Relaxed crystal structures

SrLaNiTaO6 (Cm), relaxed in r2SCAN+U:
{"group": "Cm", "cell": {"a": 29.413, "b": 5.608, "c": 7.937, "beta": 105.64}, "sites": [["Sr", "2a", 0, 0, 0], ["Sr", "2a", 0.0009, 0, 0.5164], ["Sr", "2a", 0.2017, 0, 0.7101], ["Sr", "2a", 0.605, 0, 0.1015], ["Sr", "2a", 0.608, 0, 0.6232], ["La", "2a", 0.204, 0, 0.206], ["La", "2a", 0.3989, 0, 0.9174], ["La", "2a", 0.4032, 0, 0.4054], ["La", "2a", 0.8074, 0, 0.3055], ["La", "2a", 0.8131, 0, 0.8381], ["Ni", "2a", 0.1029, 0, 0.8593], ["Ni", "2a", 0.3035, 0, 0.0621], ["Ni", "2a", 0.7047, 0, 0.4602], ["Ni", "2a", 0.9046, 0, 0.1617], ["Ni", "2a", 0.9039, 0, 0.6607], ["Ta", "2a", 0.1061, 0, 0.3665], ["Ta", "2a", 0.3016, 0, 0.5631], ["Ta", "2a", 0.5042, 0, 0.2629], ["Ta", "2a", 0.5043, 0, 0.7606], ["Ta", "2a", 0.7044, 0, 0.9601], ["O", "2a", 0.0894, 0, 0.5863], ["O", "2a", 0.1185, 0, 0.1314], ["O", "2a", 0.2886, 0, 0.7891], ["O", "2a", 0.3211, 0, 0.3375], ["O", "2a", 0.4886, 0, 0.9956], ["O", "2a", 0.519, 0, 0.5219], ["O", "2a", 0.6906, 0, 0.1921], ["O", "2a", 0.7223, 0, 0.738], ["O", "2a", 0.8876, 0, 0.3955], ["O", "2a", 0.915, 0, 0.9212], ["O", "4b", 0.0511, 0.2538, 0.84], ["O", "4b", 0.0532, 0.2512, 0.2688], ["O", "4b", 0.1526, 0.2458, 0.4434], ["O", "4b", 0.1565, 0.2514, 0.8816], ["O", "4b", 0.2537, 0.2543, 0.0609], ["O", "4b", 0.2548, 0.2442, 0.4593], ["O", "4b", 0.3514, 0.2441, 0.653], ["O", "4b", 0.3539, 0.2452, 0.0709], ["O", "4b", 0.454, 0.236, 0.6673], ["O", "4b", 0.456, 0.2381, 0.2514]]}

NiTiTeO6 (P-31c), relaxed in r2SCAN+U:
{"group": "P-31c", "cell": {"a": 5.072, "c": 8.847}, "sites": [["Ni", "2b", 0, 0, 0], ["Ti", "2c", "1/3", "2/3", 0.25], ["Te", "2d", "2/3", "1/3", 0.25], ["O", "12i", 0.0059, 0.3554, 0.6324]]}

NiTiTeO6 (P42nm), relaxed in r2SCAN+U:
{"group": "P4_2nm", "cell": {"a": 4.635, "c": 9.004}, "sites": [["Ni", "2a", 0, 0, 0], ["Ti", "2a", 0, 0, 0.3259], ["Te", "2a", 0, 0, 0.6658], ["O", "4c", 0.3129, 0.3129, 0.0012], ["O", "4c", 0.3023, 0.3023, 0.3226], ["O", "4c", 0.2949, 0.2949, 0.6732]]}

NiWO4 (P2/c), relaxed in r2SCAN+U:
{"group": "P2/c", "cell": {"a": 4.611, "b": 5.674, "c": 4.918, "beta": 89.97}, "sites": [["Ni", "2e", 0, 0.158, 0.25], ["W", "2f", 0.5, 0.6799, 0.25], ["O", "4g", 0.2421, 0.1227, 0.5967], ["O", "4g", 0.2809, 0.392, 0.068]]}

Ni2AlO2(BO3) (Pbam), relaxed in r2SCAN+U:
{"group": "Pbam", "cell": {"a": 9.232, "b": 12.014, "c": 2.891}, "sites": [["Ni", "2a", 0, 0, 0], ["Ni", "2d", 0, 0.5, 0.5], ["Ni", "4g", 0.0041, 0.2799, 0], ["Al", "4h", 0.2384, 0.8857, 0.5], ["B", "4h", 0.2328, 0.139, 0.5], ["O", "4g", 0.1147, 0.8569, 0], ["O", "4g", 0.1278, 0.4215, 0], ["O", "4h", 0.1192, 0.6402, 0.5], ["O", "4h", 0.1573, 0.0394, 0.5], ["O", "4h", 0.1611, 0.2397, 0.5]]}

Cu2NiTeO6 (I212121), relaxed in r2SCAN+U:
{"group": "I2_12_12_1", "cell": {"a": 9.518, "b": 9.535, "c": 9.596}, "sites": [["Cu", "4a", 0.0294, 0, 0.25], ["Cu", "4b", 0.25, 0.4711, 0], ["Cu", "4c", 0, 0.25, 0.0274], ["Cu", "4c", 0, 0.25, 0.5298], ["Ni", "4a", 0.539, 0, 0.25], ["Ni", "4b", 0.25, 0.959, 0], ["Te", "8d", 0.2477, 0.2492, 0.2508], ["O", "8d", 0.103, 0.368, 0.1688], ["O", "8d", 0.1077, 0.1287, 0.6659], ["O", "8d", 0.1255, 0.3318, 0.8901], ["O", "8d", 0.1275, 0.1761, 0.3945], ["O", "8d", 0.1746, 0.1031, 0.1333], ["O", "8d", 0.1785, 0.3959, 0.6316]]}

Cu2NiTeO6 (Ibca), relaxed in r2SCAN+U:
{"group": "Ibca", "cell": {"a": 9.602, "b": 9.593, "c": 9.452}, "sites": [["Cu", "8c", 0.0298, 0, 0.25], ["Cu", "8d", 0.25, 0.4724, 0], ["Ni", "8e", 0, 0.25, 0.0404], ["Te", "8b", 0.25, 0.25, 0.25], ["O", "16f", 0.1049, 0.3701, 0.1816], ["O", "16f", 0.1357, 0.3299, 0.8979], ["O", "16f", 0.1644, 0.1094, 0.1245]]}

Ni2CrO2(BO3) (Pbam), relaxed in r2SCAN+U:
{"group": "Pbam", "cell": {"a": 9.227, "b": 12.109, "c": 2.991}, "sites": [["Ni", "2a", 0, 0, 0], ["Ni", "2d", 0, 0.5, 0.5], ["Ni", "4g", -0.0004, 0.2812, 0], ["Cr", "4h", 0.2408, 0.1138, 0.5], ["B", "4h", 0.2294, 0.8608, 0.5], ["O", "4g", 0.1099, 0.1432, 0], ["O", "4g", 0.1192, 0.577, 0], ["O", "4h", 0.1222, 0.3593, 0.5], ["O", "4h", 0.1525, 0.9591, 0.5], ["O", "4h", 0.1548, 0.762, 0.5]]}

NiTiTeO6 (P42nm), relaxed in HSE06:
{"group": "P4_2nm", "cell": {"a": 4.628, "c": 8.951}, "sites": [["Ni", "2a", 0, 0, 0], ["Ti", "2a", 0, 0, 0.3247], ["Te", "2a", 0, 0, 0.6656], ["O", "4c", 0.3141, 0.3141, 0.001], ["O", "4c", 0.3022, 0.3022, 0.3218], ["O", "4c", 0.2946, 0.2946, 0.6743]]}
